Relaxed structures: In0.25Al0.1875Ga0.5625As/Al0.25Ga0.75As0.75Sb0.25 on GaAs(001)

Each layer is strained to the substrate's lattice, and an alloy is one quasirandom cell.

A superlattice of the two layers (Al9As41Ga32In7Sb7), relaxed in r2SCAN:
96
Lattice="7.9917 0 0 0 7.9917 0 0 0 35.2467" pbc="T T T"
Ga 4.048 4.018 0.679
In 4.02 7.975 0.656
Ga 7.937 4.027 0.825
In 7.968 7.974 0.886
As 2.018 4.091 2.096
As 5.969 4.001 2.248
As 2.065 7.889 2.34
As 5.923 0.006 2.44
Al 5.991 2.049 3.746
In 2.002 2.064 3.716
Ga 2.005 5.922 3.723
Al 5.986 5.951 3.741
As 3.992 5.877 5.13
As 4.086 2.107 5.215
As 0.003 5.974 5.167
As 7.907 2 5.252
Ga 7.983 4.006 6.629
Ga 7.985 7.966 6.643
Ga 4.005 4.013 6.67
In 4.003 7.967 6.658
As 1.988 3.996 8.043
As 6.004 4.002 8.056
As 1.902 7.991 8.166
As 6.093 7.981 8.183
Ga 1.976 2.043 9.519
Al 6.014 2.042 9.515
Ga 1.976 5.949 9.513
Ga 6.013 5.943 9.507
As 3.997 2.083 10.903
As 7.988 2.105 10.943
As 4.006 5.915 10.883
As 7.98 5.89 10.922
Ga 4.001 4.013 12.4
Ga 7.989 4.012 12.442
In 4.023 7.983 12.442
In 7.966 7.981 12.433
As 2.003 4.079 13.825
As 5.99 3.998 13.864
As 1.993 7.894 14.008
As 6.001 0.011 14.11
In 1.982 2.037 15.426
Al 6.004 2.073 15.39
Ga 1.991 5.943 15.413
Al 6.004 5.93 15.376
As 4.015 5.942 16.79
As 7.974 5.942 16.841
As 4.107 2.043 16.883
As 7.877 2.041 16.94
Ga 4.095 7.968 18.162
Ga 7.885 7.965 18.248
Ga 4 4.016 18.294
Ga 7.985 4.016 18.369
Sb 2.035 0 19.703
As 2.036 4.003 19.748
As 5.954 4.022 19.728
As 5.947 7.966 19.729
Ga 5.91 2.017 21.11
Ga 2.099 2.078 21.231
Ga 2.1 5.922 21.239
Ga 5.909 5.976 21.16
As 4.043 2.032 22.685
Sb 7.96 2.039 22.684
As 4.032 5.968 22.709
Sb 7.971 5.955 22.707
Al 4.091 0.012 24.071
Ga 7.884 0.009 24.242
Ga 4.023 3.993 24.179
Al 7.988 3.988 24.379
As 5.94 0 25.678
As 2.047 3.996 25.692
As 5.957 3.999 25.69
Sb 2.027 7.986 25.661
Ga 5.975 2.009 27.095
Al 5.976 5.986 27.099
Ga 2.008 2.069 27.182
Al 2.007 5.902 27.205
As 4.021 2.021 28.547
As 7.96 2.021 28.549
As 4.027 5.971 28.553
As 7.954 5.968 28.557
Ga 4.058 0.006 29.905
Ga 7.908 0.005 29.952
Ga 4.017 3.991 29.975
Ga 7.965 3.99 30.015
As 5.951 0.015 31.419
As 2.025 3.994 31.388
As 5.965 3.985 31.412
Sb 2.02 0.006 31.467
Ga 5.912 5.979 32.8
Ga 5.92 2.019 32.853
Ga 2.095 2.128 32.937
Ga 2.094 5.868 32.928
As 4.03 2.105 34.395
Sb 7.98 2.079 34.414
As 4.048 5.89 34.355
Sb 7.953 5.926 34.362
